Relaxed structures: Cd0.6875Mg0.3125S/Hg0.6875Zn0.3125S on MgS0.4375Se0.5625(001)

Each layer is strained to the substrate's lattice, and an alloy is one quasirandom cell.

Bulk Hg0.6875Zn0.3125S, strained in its (001) plane (11 Hg, 16 S and 5 Zn atoms), relaxed in r2SCAN+rVV10:
32
Lattice="8.2137 0 0 0 8.2137 0 0 0 11.2581" pbc="T T T"
Hg 4.123 4.149 0.547
Hg 8.197 4.142 0.576
Zn 4.132 8.187 0.582
Hg 8.205 8.176 0.596
S 2.201 -0.001 1.936
S 2.058 4.098 2.031
S 6.023 8.198 1.975
S 6.157 4.099 2.071
Hg 2.11 2.027 3.52
Hg 6.101 2.02 3.532
Hg 2.121 6.179 3.505
Hg 6.112 6.177 3.517
S 0.006 6.163 4.931
S 0.002 2.047 4.972
S 4.102 2.193 5.135
S 4.123 6.026 5.093
Hg 4.136 8.204 6.426
Zn 4.132 4.133 6.474
Hg 8.165 4.124 6.483
Hg 8.164 8.196 6.452
S 2.186 4.247 7.792
S 6.011 4.107 7.91
S 2.048 8.084 7.87
S 6.15 8.213 7.983
Hg 2.108 2.082 9.144
Zn 6.113 2.06 9.149
Zn 2.096 6.155 9.15
Zn 6.119 6.154 9.152
S 0.001 6.145 10.276
S 8.084 2.059 10.383
S 4.107 6.293 10.426
S 4.243 1.924 10.54

A superlattice of the two layers (18 Cd, 18 Hg, 6 Mg, 48 S and 6 Zn atoms), relaxed in r2SCAN:
96
Lattice="8.2137 0 0 0 8.2137 0 0 0 34.207" pbc="T T T"
Cd 0.017 4.078 0.688
Cd 4.092 4.076 0.741
Cd 0.021 0.012 0.837
Mg 4.097 0.008 0.807
S 2.128 0.007 2.231
S 6.096 0.01 2.191
S 2.039 4.09 2.211
S 6.176 4.088 2.172
Cd 6.143 6.146 3.631
Cd 2.071 2.059 3.713
Cd 6.142 2.06 3.68
Cd 2.074 6.146 3.682
S 8.204 2.052 5.14
S 8.198 6.159 5.098
S 4.118 2.108 5.201
S 4.127 6.091 5.161
Mg 4.123 4.114 6.576
Cd 8.193 4.121 6.601
Cd 4.128 8.192 6.575
Cd 8.194 8.196 6.588
S 6.087 4.11 8.02
S 2.122 4.172 7.958
S 2.055 8.147 8.023
S 6.16 8.21 8.087
Cd 2.071 2.072 9.376
Mg 6.147 2.072 9.364
Mg 2.068 6.139 9.389
Mg 6.146 6.141 9.378
S 8.151 2.096 10.735
S 8.211 6.115 10.673
S 4.11 6.207 10.723
S 4.176 2.011 10.785
Mg 4.117 8.198 12.128
Cd 8.195 8.194 12.119
Cd 4.122 4.127 12.173
Cd 8.199 4.125 12.254
S 2.111 8.205 13.492
S 6.094 8.195 13.532
S 2.081 4.12 13.669
S 6.131 4.126 13.71
Cd 2.082 1.99 15.036
Cd 6.127 1.989 15.066
Cd 2.084 6.23 15.072
Cd 6.128 6.229 15.121
S 0.008 1.998 16.462
S 0.013 6.225 16.503
S 4.092 1.89 16.579
S 4.09 6.335 16.619
Hg 4.085 4.098 17.849
Hg 0.024 4.094 17.885
Zn 4.084 0.026 17.984
Hg 0.025 0.024 18.105
S 6 0.039 19.34
S 6.155 4.079 19.338
S 2.216 0.017 19.395
S 2.062 4.103 19.392
Hg 6.122 6.153 20.771
Hg 2.112 2.076 20.922
Hg 6.108 2.074 20.899
Hg 2.133 6.15 20.899
S 8.209 2.06 22.333
S 8.195 6.17 22.25
S 4.169 6.019 22.42
S 4.119 2.196 22.496
Zn 4.135 4.138 23.805
Hg 8.146 4.15 23.818
Hg 4.142 8.187 23.757
Hg 8.154 8.188 23.786
S 2.185 4.25 25.092
S 6.006 4.108 25.231
S 2.048 8.087 25.193
S 6.152 0.004 25.322
Hg 2.121 2.094 26.456
Zn 6.124 2.073 26.475
Zn 2.095 6.145 26.451
Zn 6.122 6.144 26.46
S 0.002 6.098 27.567
S 8.093 2.106 27.693
S 4.108 6.278 27.717
S 4.251 1.945 27.855
Hg 8.188 8.172 29.048
Hg 4.138 4.169 29.138
Zn 4.138 8.182 29.108
Hg 8.171 4.156 29.218
S 2.177 8.196 30.392
S 6.04 8.147 30.465
S 2.066 4.105 30.617
S 6.139 4.12 30.705
Hg 6.121 1.94 32.022
Hg 2.091 1.961 31.997
Hg 2.096 6.232 32.016
Hg 6.128 6.225 32.147
S 0.01 1.994 33.474
S 0.036 6.201 33.526
S 4.095 1.958 33.577
S 4.073 6.232 33.629
